Relaxed structures from a DFT study of a vacancy of Ti in free-standing monolayer TiS3

They can include metastable forms and reference structures, such as a clean host or a free molecule. Learned potentials proposed many of the starting structures, and made any amorphous part.

A slab (S144Ti47, charge +2), relaxed in r2SCAN+rVV10:
191
Lattice="20.407 0 0 0 20.027 0 0 0 22" pbc="T T F"
S 20.38 3.575 7.887
S 3.353 1.511 7.999
S 6.795 1.521 7.971
S 10.201 1.49 8.018
S 13.597 1.492 8.031
S 16.999 1.505 8.037
S 20.373 1.545 8.036
S 3.424 3.543 7.981
S 10.206 3.523 8.019
S 13.579 3.524 8.036
S 16.949 3.539 7.999
S 6.822 3.552 8.008
S 0.009 6.514 8.044
S 3.413 6.515 8.018
S 6.818 6.501 8.027
S 10.222 6.496 8.038
S 13.62 6.504 8.04
S 17.015 6.524 8.025
S 0.009 8.544 8.008
S 3.431 8.546 8.028
S 6.825 8.531 8.036
S 10.218 8.528 8.042
S 13.606 8.536 8.044
S 16.996 8.556 8.038
S 3.419 11.491 8.034
S 6.829 13.504 8.044
S 6.8 16.44 8.034
S 3.382 16.487 8.019
S 10.211 16.484 8.034
S 6.82 18.472 8.006
S 10.216 18.518 8.041
S 0.011 11.487 8.07
S 6.827 11.473 8.051
S 10.234 11.49 8.051
S 13.633 11.503 8.063
S 17.027 11.521 8.059
S 0.026 13.517 8.058
S 3.43 13.521 8.07
S 10.231 13.521 8.055
S 13.631 13.535 8.064
S 17.033 13.553 8.087
S 13.602 16.5 8.063
S 16.994 16.527 8.066
S 0.027 18.509 8.084
S 3.43 18.523 8.074
S 13.604 18.535 8.057
S 16.987 18.564 8.08
S 20.362 16.478 8.173
Ti 5.108 2.533 9.476
Ti 8.506 2.517 9.505
Ti 11.895 2.508 9.531
Ti 15.287 2.516 9.527
Ti 1.644 2.646 9.48
Ti 18.695 2.595 9.492
Ti 1.718 7.536 9.515
Ti 5.119 7.513 9.526
Ti 8.52 7.509 9.534
Ti 11.917 7.512 9.542
Ti 15.311 7.522 9.538
Ti 18.707 7.539 9.521
Ti 5.131 12.486 9.546
Ti 8.53 12.495 9.546
Ti 1.756 17.443 9.549
Ti 5.144 17.462 9.528
Ti 8.521 17.481 9.525
Ti 1.728 12.486 9.552
Ti 11.927 12.509 9.557
Ti 15.323 12.521 9.566
Ti 18.726 12.509 9.569
Ti 11.901 17.511 9.551
Ti 15.276 17.528 9.563
Ti 18.634 17.581 9.571
S 5.218 20.009 10.269
S 5.113 4.996 10.41
S 8.515 5.001 10.421
S 11.908 5 10.433
S 15.3 5.006 10.426
S 1.733 5.054 10.385
S 18.68 5.052 10.389
S 1.721 10.008 10.441
S 5.121 9.999 10.442
S 8.524 10.005 10.444
S 11.922 10.013 10.449
S 18.717 10.019 10.447
S 5.122 14.998 10.45
S 8.526 15.005 10.441
S 1.742 20.018 10.37
S 8.462 20.013 10.383
S 11.86 20.022 10.424
S 15.236 0.003 10.462
S 15.32 10.021 10.451
S 1.74 14.966 10.471
S 11.923 15.024 10.453
S 15.325 15.034 10.47
S 18.732 15.029 10.5
S 18.788 20.006 10.453
S 20.391 2.699 11.187
S 3.395 2.487 11.263
S 6.797 2.493 11.27
S 10.184 2.493 11.292
S 13.587 2.493 11.314
S 16.998 2.508 11.281
S 0.012 7.518 11.289
S 3.416 7.498 11.298
S 6.815 7.498 11.301
S 10.216 7.503 11.311
S 13.617 7.509 11.314
S 17.015 7.515 11.308
S 0.024 12.488 11.337
S 3.432 12.488 11.324
S 6.826 12.502 11.318
S 10.223 12.512 11.324
S 13.623 12.525 11.336
S 17.024 12.526 11.343
S 3.394 17.504 11.346
S 6.805 17.503 11.304
S 10.191 17.519 11.313
S 13.595 17.541 11.347
S 16.991 17.539 11.348
S 0.037 17.294 11.365
Ti 17.12 0.014 11.949
Ti 3.688 19.985 11.941
Ti 0.009 5.031 12.146
Ti 13.531 0.012 12.215
Ti 3.411 4.995 12.186
Ti 6.812 5.002 12.186
Ti 10.212 5.006 12.201
Ti 13.613 5.007 12.204
Ti 17.017 5.019 12.189
Ti 0.016 9.982 12.217
Ti 3.422 9.979 12.217
Ti 6.823 9.993 12.214
Ti 10.222 10.003 12.219
Ti 13.619 10.01 12.223
Ti 17.018 10.002 12.223
Ti 3.442 14.955 12.244
Ti 6.833 14.991 12.215
Ti 10.22 15.007 12.22
Ti 13.609 15.021 12.233
Ti 6.857 20.021 12.171
Ti 10.168 20.022 12.166
Ti 0.037 14.896 12.289
Ti 17.013 15.002 12.251
S 1.241 0.241 12.352
S 0.344 18.485 13.002
S 4.998 1.007 13.621
S 1.708 3.891 13.585
S 18.752 3.946 13.615
S 5.051 18.995 13.643
S 8.438 1.016 13.685
S 11.754 1.02 13.708
S 5.12 3.977 13.685
S 8.519 3.981 13.687
S 11.93 3.988 13.704
S 15.351 3.979 13.677
S 1.708 5.923 13.737
S 5.103 6.008 13.679
S 8.495 6.012 13.696
S 11.897 6.019 13.701
S 15.3 6.011 13.706
S 18.708 5.978 13.714
S 1.721 8.923 13.675
S 5.126 8.969 13.713
S 8.524 8.98 13.712
S 11.922 8.989 13.717
S 15.32 8.995 13.725
S 18.724 8.964 13.706
S 1.716 10.955 13.748
S 5.116 11.001 13.712
S 8.514 11.012 13.715
S 11.917 11.021 13.72
S 15.321 11.028 13.715
S 18.725 10.996 13.722
S 1.785 13.897 13.745
S 5.16 13.967 13.726
S 8.533 13.988 13.718
S 11.919 14.002 13.726
S 5.128 15.999 13.726
S 8.516 16.021 13.714
S 11.912 16.035 13.725
S 15.317 16.069 13.701
S 8.485 19.006 13.686
S 11.835 19.026 13.732
S 15.314 14.035 13.771
S 18.722 13.975 13.786
S 1.726 15.934 13.776
S 18.718 16.01 13.756
S 14.869 1.035 14.001
S 17.767 0.969 14.055
S 17.56 19.042 14.103
S 14.955 19.095 14.113

A slab (S144Ti47, charge +2), relaxed in r2SCAN+rVV10:
191
Lattice="20.407 0 0 0 20.027 0 0 0 22" pbc="T T F"
S 0.054 1.494 8.044
S 3.481 1.539 8.025
S 16.971 1.461 8.037
S 20.346 3.524 8.024
S 3.436 3.575 7.984
S 6.859 1.536 8.06
S 10.218 1.493 8.101
S 13.587 1.483 8.083
S 10.215 3.527 8.09
S 13.581 3.517 8.092
S 16.955 3.499 8.056
S 6.847 3.57 8.059
S 0.032 6.506 8.088
S 3.435 6.534 8.081
S 6.829 6.528 8.087
S 10.225 6.507 8.096
S 13.624 6.493 8.092
S 17.033 6.482 8.096
S 0.013 8.538 8.084
S 10.234 8.539 8.098
S 13.625 8.526 8.1
S 17.02 8.515 8.09
S 3.431 8.565 8.088
S 6.837 8.559 8.094
S 3.399 11.525 8.106
S 6.793 11.511 8.125
S 10.192 11.506 8.118
S 13.596 11.495 8.117
S 17 11.482 8.129
S 20.403 11.494 8.121
S 0.009 13.525 8.139
S 6.809 13.542 8.126
S 10.21 13.537 8.124
S 13.612 13.527 8.124
S 17.015 13.514 8.122
S 10.143 16.499 8.125
S 13.546 16.488 8.129
S 6.756 18.513 8.128
S 10.169 18.532 8.131
S 13.576 18.522 8.124
S 16.97 18.502 8.096
S 3.409 13.555 8.152
S 3.31 16.546 8.155
S 6.725 16.483 8.157
S 16.934 16.467 8.161
S 20.308 16.494 8.215
S 0 18.525 8.223
S 3.345 18.579 8.231
Ti 18.637 2.429 9.506
Ti 1.759 2.621 9.459
Ti 5.163 2.586 9.535
Ti 8.537 2.536 9.593
Ti 11.905 2.506 9.601
Ti 15.274 2.49 9.577
Ti 1.728 7.538 9.576
Ti 5.134 7.542 9.585
Ti 8.532 7.531 9.593
Ti 11.925 7.513 9.597
Ti 15.32 7.499 9.592
Ti 18.725 7.507 9.585
Ti 1.704 12.498 9.625
Ti 5.107 12.519 9.626
Ti 8.506 12.52 9.621
Ti 11.903 12.511 9.618
Ti 15.299 12.5 9.619
Ti 18.701 12.489 9.626
Ti 8.482 17.511 9.632
Ti 11.869 17.512 9.625
Ti 15.247 17.51 9.628
Ti 18.583 17.566 9.635
Ti 1.653 17.463 9.687
Ti 5.081 17.509 9.66
S 5.199 0.042 10.381
S 1.749 5.058 10.447
S 8.459 0.01 10.499
S 1.686 0.125 10.537
S 5.143 5.034 10.463
S 8.536 5.021 10.486
S 11.923 5.002 10.492
S 15.322 4.986 10.479
S 18.74 4.968 10.474
S 1.715 10.009 10.505
S 5.114 10.022 10.507
S 8.515 10.023 10.508
S 11.914 10.011 10.506
S 15.313 9.996 10.505
S 18.713 9.988 10.505
S 8.484 15.031 10.529
S 11.885 15.02 10.522
S 15.289 15.006 10.532
S 11.849 20.022 10.503
S 15.218 20.018 10.48
S 18.57 19.991 10.456
S 1.695 14.99 10.567
S 5.074 15.04 10.552
S 18.691 14.983 10.565
S 0.032 2.695 11.223
S 17.017 2.478 11.326
S 3.425 2.558 11.289
S 6.81 2.53 11.35
S 10.206 2.504 11.379
S 13.608 2.495 11.369
S 0.024 7.497 11.356
S 3.426 7.514 11.356
S 6.826 7.523 11.362
S 10.224 7.513 11.37
S 13.624 7.496 11.367
S 17.028 7.479 11.357
S 3.405 12.504 11.4
S 6.801 12.527 11.395
S 10.201 12.519 11.392
S 13.599 12.506 11.391
S 16.997 12.49 11.395
S 20.405 12.463 11.399
S 6.765 17.546 11.417
S 10.169 17.529 11.404
S 13.575 17.514 11.404
S 16.972 17.515 11.425
S 20.343 17.256 11.497
S 3.316 17.592 11.469
Ti 3.65 0.089 11.997
S 0.589 0.884 12.168
Ti 3.441 5.03 12.239
Ti 17.025 4.983 12.244
Ti 16.981 20.016 12.198
Ti 6.86 0.036 12.29
Ti 10.21 0.004 12.289
Ti 6.838 5.035 12.251
Ti 10.231 5.019 12.267
Ti 13.625 4.997 12.262
Ti 0.039 5.053 12.262
Ti 0.008 9.972 12.279
Ti 3.415 9.995 12.282
Ti 6.817 10.016 12.28
Ti 10.216 10.012 12.28
Ti 13.612 9.997 12.278
Ti 17.009 9.977 12.276
Ti 3.392 14.968 12.34
Ti 6.795 15.018 12.308
Ti 10.19 15.015 12.298
Ti 13.578 15.001 12.297
Ti 16.966 14.961 12.316
Ti 13.592 20.012 12.276
Ti 20.379 14.858 12.368
S 0.282 18.468 13.16
S 15.219 1.018 13.746
S 4.986 1.091 13.705
S 1.746 3.904 13.656
S 18.772 3.965 13.728
S 15.332 6.005 13.744
S 5.128 6.051 13.731
S 1.717 8.916 13.727
S 4.968 19.081 13.715
S 8.467 1.042 13.794
S 11.857 1.018 13.777
S 18.496 0.981 13.811
S 5.136 4.021 13.752
S 8.528 4.005 13.752
S 11.934 3.99 13.765
S 15.352 3.973 13.755
S 1.744 5.936 13.827
S 8.525 6.037 13.763
S 11.932 6.022 13.762
S 18.715 5.997 13.756
S 18.715 8.947 13.771
S 5.118 8.995 13.786
S 8.513 8.996 13.775
S 11.909 8.986 13.775
S 15.309 8.968 13.775
S 1.704 10.945 13.825
S 5.109 11.027 13.77
S 8.515 11.028 13.78
S 11.921 11.018 13.779
S 15.321 11 13.775
S 18.714 10.978 13.776
S 1.743 13.87 13.808
S 5.121 13.997 13.827
S 8.498 14.003 13.799
S 11.883 13.993 13.795
S 15.267 13.976 13.811
S 18.659 15.94 13.827
S 5.079 16.03 13.809
S 8.485 16.036 13.8
S 11.881 16.027 13.797
S 15.271 16.01 13.798
S 8.472 19.031 13.796
S 11.9 19.011 13.791
S 15.367 19.024 13.795
S 18.662 13.908 13.855
S 1.658 15.9 13.884
S 18.828 19.036 14.016

A slab (S144Ti47, charge +2), relaxed in r2SCAN+rVV10:
191
Lattice="20.407 0 0 0 20.027 0 0 0 22" pbc="T T F"
S 3.436 16.437 7.984
S 20.347 16.488 8.023
S 0.055 18.519 8.042
S 3.482 18.474 8.024
S 16.971 18.552 8.036
S 6.758 1.5 8.127
S 10.171 1.481 8.131
S 13.577 1.491 8.124
S 16.971 1.513 8.094
S 10.141 3.514 8.124
S 13.545 3.525 8.128
S 0.012 6.488 8.139
S 6.811 6.472 8.125
S 10.213 6.475 8.126
S 13.614 6.486 8.124
S 17.017 6.501 8.121
S 3.397 8.488 8.106
S 6.792 8.503 8.127
S 10.191 8.507 8.117
S 13.595 8.518 8.117
S 16.999 8.533 8.13
S 20.402 8.519 8.121
S 3.432 11.448 8.088
S 0.014 11.475 8.083
S 6.839 11.455 8.093
S 10.235 11.473 8.099
S 13.626 11.487 8.101
S 17.021 11.499 8.089
S 0.032 13.507 8.089
S 3.435 13.478 8.082
S 6.829 13.486 8.089
S 10.224 13.505 8.095
S 13.623 13.519 8.092
S 17.033 13.531 8.097
S 6.847 16.443 8.058
S 10.215 16.485 8.091
S 13.582 16.496 8.092
S 16.955 16.515 8.054
S 6.86 18.477 8.061
S 10.219 18.519 8.1
S 13.588 18.53 8.082
S 3.346 1.433 8.231
S 0.002 1.487 8.224
S 3.309 3.466 8.155
S 6.724 3.531 8.158
S 16.932 3.547 8.161
S 20.308 3.518 8.214
S 3.411 6.457 8.153
Ti 1.76 17.392 9.459
Ti 5.164 17.427 9.535
Ti 18.637 17.583 9.504
Ti 18.583 2.447 9.634
Ti 8.482 2.503 9.632
Ti 11.869 2.501 9.625
Ti 15.247 2.503 9.628
Ti 1.705 7.515 9.626
Ti 5.107 7.494 9.626
Ti 8.507 7.493 9.622
Ti 11.903 7.503 9.618
Ti 15.3 7.513 9.619
Ti 18.701 7.524 9.626
Ti 1.729 12.475 9.576
Ti 5.134 12.47 9.585
Ti 8.533 12.482 9.594
Ti 11.925 12.5 9.597
Ti 15.321 12.514 9.592
Ti 18.726 12.505 9.585
Ti 8.538 17.476 9.592
Ti 11.905 17.507 9.601
Ti 15.275 17.523 9.576
Ti 1.654 2.55 9.688
Ti 5.081 2.503 9.66
S 1.75 14.955 10.447
S 5.2 19.971 10.38
S 18.568 0.022 10.453
S 8.484 4.982 10.53
S 11.885 4.993 10.522
S 15.289 5.007 10.531
S 1.716 10.003 10.505
S 5.115 9.991 10.508
S 8.516 9.99 10.508
S 11.914 10.002 10.506
S 15.313 10.017 10.505
S 18.714 10.025 10.505
S 5.143 14.978 10.463
S 8.537 14.992 10.486
S 11.923 15.011 10.491
S 15.323 15.027 10.479
S 18.741 15.045 10.473
S 1.686 19.885 10.537
S 8.46 20.003 10.499
S 11.85 20.018 10.502
S 15.218 20.021 10.478
S 1.696 5.022 10.566
S 5.074 4.973 10.552
S 18.691 5.03 10.564
S 0.032 17.317 11.221
S 3.426 17.454 11.289
S 17.017 17.535 11.325
S 6.765 2.466 11.417
S 10.17 2.484 11.404
S 13.576 2.499 11.403
S 16.971 2.498 11.424
S 3.405 7.508 11.4
S 6.801 7.485 11.396
S 10.201 7.494 11.392
S 13.599 7.507 11.391
S 16.997 7.522 11.395
S 20.404 7.55 11.399
S 0.024 12.516 11.356
S 3.427 12.498 11.356
S 6.827 12.489 11.362
S 10.225 12.5 11.37
S 13.624 12.517 11.368
S 17.028 12.534 11.357
S 6.811 17.482 11.35
S 10.206 17.508 11.378
S 13.608 17.518 11.369
S 3.316 2.419 11.47
S 20.342 2.757 11.497
Ti 3.651 19.923 11.997
Ti 16.982 -0.001 12.197
Ti 3.441 14.983 12.239
Ti 17.025 15.03 12.243
S 0.591 19.125 12.167
Ti 13.593 0.001 12.276
Ti 3.391 5.044 12.34
Ti 6.796 4.995 12.309
Ti 10.191 4.998 12.298
Ti 13.578 5.012 12.297
Ti 16.965 5.053 12.315
Ti 0.008 10.041 12.279
Ti 3.415 10.018 12.282
Ti 6.817 9.997 12.28
Ti 10.216 10.001 12.28
Ti 13.612 10.017 12.278
Ti 17.009 10.036 12.276
Ti 0.039 14.96 12.261
Ti 6.838 14.978 12.251
Ti 10.232 14.994 12.267
Ti 13.626 15.016 12.261
Ti 6.86 19.977 12.289
Ti 10.211 20.009 12.288
Ti 20.379 5.155 12.367
S 0.284 1.545 13.159
S 4.97 0.931 13.715
S 1.717 11.098 13.726
S 5.128 13.961 13.729
S 15.333 14.008 13.744
S 18.771 16.049 13.727
S 1.746 16.108 13.656
S 4.987 18.921 13.704
S 15.222 18.996 13.745
S 8.473 0.982 13.795
S 11.899 1.002 13.79
S 15.367 0.99 13.794
S 5.078 3.983 13.81
S 8.484 3.977 13.8
S 11.88 3.987 13.796
S 15.269 4.003 13.798
S 18.656 4.072 13.826
S 5.123 6.015 13.827
S 8.5 6.01 13.799
S 11.884 6.02 13.795
S 15.269 6.037 13.812
S 1.745 6.144 13.807
S 5.11 8.985 13.77
S 8.515 8.985 13.78
S 11.921 8.995 13.779
S 15.321 9.013 13.774
S 18.713 9.035 13.777
S 1.704 9.069 13.827
S 5.118 11.016 13.788
S 8.514 11.017 13.776
S 11.91 11.027 13.776
S 15.31 11.045 13.776
S 18.716 11.065 13.771
S 8.525 13.976 13.763
S 11.933 13.991 13.763
S 18.716 14.016 13.755
S 1.744 14.077 13.827
S 5.136 15.991 13.753
S 8.528 16.008 13.753
S 11.934 16.023 13.764
S 15.352 16.041 13.754
S 8.468 18.971 13.794
S 11.859 18.995 13.776
S 18.494 19.035 13.812
S 1.655 4.114 13.885
S 18.665 6.104 13.856
S 18.83 0.979 14.016

A slab (S144Ti47, charge +2, net moment 2 μB), relaxed in r2SCAN+rVV10:
191
Lattice="20.407 0 0 0 20.027 0 0 0 22" pbc="T T F"
S 20.339 3.529 7.908
S 3.372 1.513 7.973
S 6.798 1.514 7.975
S 10.191 1.492 8.01
S 13.59 1.487 8.028
S 16.987 1.491 8.026
S 20.372 1.5 8.046
S 3.394 3.546 7.971
S 6.805 3.546 7.993
S 10.189 3.525 8.012
S 13.573 3.519 8.028
S 16.946 3.524 8.033
S 0.012 6.5 8.039
S 3.414 6.515 8.003
S 6.82 6.501 8.014
S 10.223 6.499 8.02
S 13.621 6.501 8.024
S 17.02 6.514 8.014
S 0.006 8.532 7.992
S 3.425 8.546 8.019
S 6.821 8.532 8.02
S 10.216 8.531 8.027
S 13.606 8.533 8.027
S 16.999 8.546 8.024
S 3.417 11.497 8.022
S 6.827 11.482 8.037
S 10.233 11.496 8.038
S 0.029 13.526 8.047
S 6.831 13.513 8.031
S 10.233 13.528 8.042
S 3.364 16.494 8.005
S 6.788 16.461 8.027
S 10.19 16.492 8.032
S 6.805 18.493 8.005
S 10.202 18.526 8.034
S 0.008 11.494 8.059
S 13.634 11.508 8.051
S 17.028 11.522 8.054
S 3.431 13.528 8.059
S 13.634 13.54 8.053
S 17.035 13.554 8.069
S 13.589 16.503 8.063
S 16.972 16.523 8.106
S 0.001 18.532 8.116
S 3.406 18.529 8.054
S 13.603 18.536 8.058
S 16.982 18.561 8.087
S 20.314 16.5 8.181
Ti 5.099 2.537 9.464
Ti 8.497 2.516 9.502
Ti 11.886 2.507 9.518
Ti 15.279 2.502 9.535
Ti 18.666 2.516 9.52
Ti 1.643 2.613 9.464
Ti 1.715 7.532 9.504
Ti 5.118 7.512 9.511
Ti 8.52 7.51 9.518
Ti 11.917 7.512 9.524
Ti 15.313 7.518 9.522
Ti 18.711 7.531 9.511
Ti 1.726 12.493 9.541
Ti 5.13 12.493 9.532
Ti 8.53 12.504 9.533
Ti 11.929 12.515 9.543
Ti 1.723 17.452 9.534
Ti 5.12 17.474 9.515
Ti 8.506 17.499 9.525
Ti 11.888 17.516 9.542
Ti 15.326 12.525 9.555
Ti 18.726 12.518 9.558
Ti 15.265 17.534 9.581
Ti 18.601 17.621 9.606
S 1.759 0.004 10.347
S 5.17 0 10.294
S 11.825 -0.001 10.418
S 1.722 5.05 10.383
S 5.11 5.006 10.398
S 8.51 5.006 10.411
S 11.902 5.008 10.422
S 15.295 5.01 10.422
S 18.682 5.032 10.401
S 1.72 10.008 10.43
S 5.122 10 10.43
S 8.526 10.008 10.432
S 11.924 10.014 10.437
S 15.321 10.018 10.44
S 18.718 10.016 10.436
S 5.119 15.001 10.437
S 8.521 15.012 10.434
S 11.919 15.02 10.45
S 8.445 20.022 10.401
S 15.218 0.005 10.454
S 1.732 14.964 10.464
S 15.321 15.028 10.476
S 18.731 15.03 10.509
S 18.603 20.012 10.508
S 3.394 2.503 11.243
S 20.404 2.689 11.193
S 6.783 2.5 11.263
S 10.176 2.5 11.284
S 13.571 2.508 11.294
S 16.987 2.507 11.3
S 0.009 7.516 11.275
S 3.414 7.498 11.281
S 6.816 7.504 11.284
S 10.215 7.508 11.291
S 13.615 7.512 11.293
S 17.015 7.512 11.286
S 0.022 12.484 11.323
S 3.433 12.485 11.307
S 6.827 12.505 11.301
S 10.223 12.512 11.307
S 13.621 12.52 11.318
S 17.023 12.52 11.327
S 3.397 17.51 11.308
S 6.788 17.516 11.295
S 10.182 17.521 11.306
S 13.575 17.524 11.332
S 0.056 17.307 11.405
S 16.981 17.53 11.38
Ti 3.605 0.015 11.95
Ti 6.825 0.005 12.179
Ti 10.174 0.007 12.192
Ti 13.546 0.015 12.194
Ti 0.004 5.034 12.154
Ti 3.405 4.997 12.175
Ti 6.807 5.006 12.174
Ti 10.206 5.008 12.188
Ti 13.605 5.008 12.194
Ti 17.005 5.007 12.186
Ti 0.017 9.984 12.205
Ti 3.422 9.982 12.202
Ti 6.824 9.997 12.199
Ti 10.224 10.006 12.203
Ti 13.623 10.01 12.208
Ti 17.021 10.004 12.207
Ti 3.438 14.955 12.226
Ti 6.829 14.998 12.202
Ti 10.218 15.013 12.211
Ti 13.61 15.02 12.232
Ti 16.971 20.024 12.227
S 0.973 0.304 12.268
Ti 0.035 14.899 12.289
Ti 17.012 15.006 12.258
S 0.756 18.407 13.006
S 4.969 1.032 13.627
S 1.701 3.892 13.581
S 18.734 3.969 13.635
S 1.72 8.913 13.648
S 4.964 19.021 13.636
S 8.434 1.023 13.693
S 11.827 1.025 13.702
S 15.201 1.033 13.722
S 5.11 3.989 13.679
S 8.506 3.986 13.674
S 11.907 3.991 13.688
S 15.317 3.994 13.69
S 1.713 5.923 13.739
S 5.102 6.02 13.66
S 8.494 6.018 13.682
S 11.895 6.023 13.688
S 15.3 6.026 13.684
S 18.703 6.001 13.693
S 5.125 8.978 13.705
S 8.525 8.984 13.697
S 11.923 8.989 13.701
S 15.322 8.99 13.705
S 18.723 8.967 13.694
S 1.722 10.944 13.748
S 5.12 11.01 13.69
S 8.518 11.016 13.699
S 11.92 11.021 13.705
S 15.325 11.022 13.704
S 18.728 10.999 13.708
S 1.761 13.865 13.716
S 5.143 13.979 13.722
S 8.518 13.994 13.706
S 11.902 13.999 13.716
S 15.294 14.003 13.744
S 5.141 16.011 13.698
S 8.521 16.027 13.702
S 11.914 16.032 13.722
S 15.324 16.037 13.738
S 8.432 19.013 13.692
S 11.811 19.02 13.698
S 18.701 13.961 13.773
S 1.775 15.902 13.797
S 18.748 15.995 13.759
S 15.129 19.041 13.757
S 18.445 0.949 13.94
S 18.184 19.032 14.092

A slab (S144Ti47, charge +2), relaxed in r2SCAN+rVV10:
191
Lattice="20.407 0 0 0 20.027 0 0 0 22" pbc="T T F"
S 6.796 1.5 8.104
S 10.208 1.494 8.103
S 13.613 1.496 8.109
S 6.803 3.532 8.13
S 10.2 3.527 8.11
S 13.598 3.529 8.117
S 20.404 3.52 8.123
S 6.798 6.497 8.142
S 10.205 6.494 8.14
S 13.612 6.494 8.149
S 0 8.519 8.149
S 3.406 8.518 8.148
S 10.205 8.526 8.144
S 13.608 8.525 8.149
S 0 11.491 8.15
S 6.8 11.485 8.149
S 10.204 11.484 8.144
S 17.001 11.492 8.148
S 6.796 13.516 8.148
S 10.203 13.516 8.14
S 13.61 13.514 8.142
S 0.002 16.489 8.123
S 6.81 16.481 8.116
S 10.208 16.484 8.109
S 13.605 16.478 8.13
S 6.795 18.514 8.108
S 10.201 18.516 8.103
S 13.612 18.51 8.104
S 3.355 1.464 8.209
S 17.043 1.485 8.186
S 3.4 3.496 8.154
S 17.01 3.518 8.164
S 0 6.488 8.186
S 3.393 6.486 8.167
S 17.014 6.495 8.16
S 6.803 8.528 8.152
S 17.003 8.527 8.159
S 3.404 11.484 8.159
S 13.605 11.482 8.153
S 0 13.522 8.186
S 3.394 13.515 8.16
S 17.014 13.524 8.168
S 3.398 16.492 8.163
S 17.008 16.514 8.154
S 3.364 18.525 8.186
S 17.052 18.546 8.21
S 0.005 1.494 8.269
S 20.402 18.516 8.268
Ti 5.118 2.509 9.632
Ti 8.51 2.506 9.606
Ti 11.902 2.507 9.605
Ti 15.291 2.511 9.622
Ti 5.104 7.507 9.65
Ti 8.504 7.507 9.639
Ti 11.905 7.507 9.639
Ti 8.503 12.503 9.639
Ti 11.904 12.504 9.639
Ti 5.117 17.499 9.621
Ti 8.506 17.503 9.605
Ti 11.898 17.504 9.606
Ti 15.29 17.501 9.633
Ti 1.688 2.579 9.716
Ti 18.719 2.571 9.711
Ti 1.705 7.52 9.66
Ti 15.307 7.507 9.653
Ti 18.705 7.521 9.661
Ti 1.702 12.49 9.661
Ti 5.101 12.503 9.652
Ti 15.304 12.503 9.65
Ti 18.703 12.49 9.66
Ti 1.689 17.439 9.71
Ti 18.72 17.431 9.717
S 5.108 5.011 10.55
S 8.505 5.006 10.533
S 11.901 5.007 10.533
S 5.111 15 10.55
S 8.507 15.003 10.532
S 11.903 15.004 10.533
S 5.191 20.014 10.498
S 8.523 20.018 10.489
S 11.885 20.019 10.489
S 15.216 20.023 10.499
S 1.717 5.035 10.569
S 15.297 5.01 10.551
S 18.689 5.036 10.574
S 1.704 10.003 10.563
S 5.102 10.006 10.561
S 8.503 10.005 10.553
S 11.905 10.005 10.553
S 15.306 10.004 10.561
S 18.704 10.007 10.563
S 1.719 14.974 10.574
S 15.3 14.999 10.55
S 18.691 14.975 10.57
S 18.674 0.041 10.66
S 1.733 19.968 10.659
S 3.454 2.511 11.423
S 6.827 2.499 11.387
S 10.204 2.501 11.373
S 13.58 2.501 11.387
S 16.937 2.511 11.426
S 0.018 2.676 11.41
S 0 7.519 11.429
S 3.407 7.509 11.422
S 6.808 7.505 11.41
S 10.204 7.505 11.404
S 13.6 7.506 11.411
S 17.002 7.502 11.426
S 0.001 12.492 11.429
S 3.406 12.508 11.426
S 6.808 12.504 11.41
S 10.204 12.505 11.404
S 13.6 12.505 11.41
S 17.001 12.501 11.422
S 20.389 17.334 11.409
S 3.471 17.499 11.424
S 6.827 17.508 11.386
S 10.204 17.509 11.373
S 13.581 17.51 11.388
S 16.954 17.499 11.424
Ti 3.62 0.006 12.314
Ti 13.54 0.001 12.277
Ti 0.001 5.032 12.343
Ti 3.41 5.004 12.338
Ti 6.809 4.999 12.306
Ti 10.201 4.997 12.298
Ti 13.594 5.001 12.306
Ti 16.992 4.995 12.338
Ti 0 10.005 12.334
Ti 3.403 10.008 12.33
Ti 6.804 10.005 12.322
Ti 10.204 10.005 12.317
Ti 13.604 10.005 12.322
Ti 17.005 10.002 12.331
Ti 0 14.979 12.343
Ti 3.416 15.015 12.337
Ti 6.814 15.009 12.306
Ti 10.206 15.013 12.298
Ti 13.599 15.011 12.307
Ti 16.997 15.006 12.339
Ti 6.867 20.009 12.276
Ti 10.204 20.018 12.257
Ti 16.787 20.002 12.315
S 19.051 0.508 12.746
S 1.356 19.501 12.745
S 5.323 1.001 13.841
S 8.598 1.006 13.773
S 11.919 1.006 13.787
S 18.693 3.908 13.77
S 1.691 3.988 13.833
S 5.101 3.982 13.817
S 8.496 3.979 13.801
S 11.886 3.978 13.797
S 15.274 3.988 13.823
S 1.729 6.032 13.824
S 5.133 6.014 13.819
S 8.518 6.012 13.799
S 11.9 6.01 13.802
S 15.287 6.019 13.812
S 5.105 8.987 13.818
S 8.504 8.989 13.816
S 11.9 8.988 13.815
S 15.299 8.991 13.826
S 18.703 8.962 13.8
S 1.705 11.048 13.8
S 5.109 11.019 13.825
S 8.508 11.022 13.815
S 11.904 11.021 13.817
S 15.303 11.023 13.819
S 5.121 13.991 13.811
S 8.508 14 13.802
S 11.89 13.998 13.799
S 15.275 13.996 13.82
S 18.679 13.978 13.824
S 5.134 16.022 13.822
S 8.522 16.032 13.797
S 11.911 16.03 13.801
S 15.307 16.028 13.817
S 18.717 16.022 13.834
S 1.716 16.102 13.77
S 8.487 19.004 13.787
S 11.808 19.004 13.774
S 15.083 19.009 13.843
S 2.012 0.982 13.872
S 15.291 1.007 13.857
S 18.691 5.942 13.897
S 1.701 9.015 13.851
S 18.707 10.995 13.851
S 1.717 14.069 13.897
S 5.116 19.003 13.856
S 18.395 19.028 13.875
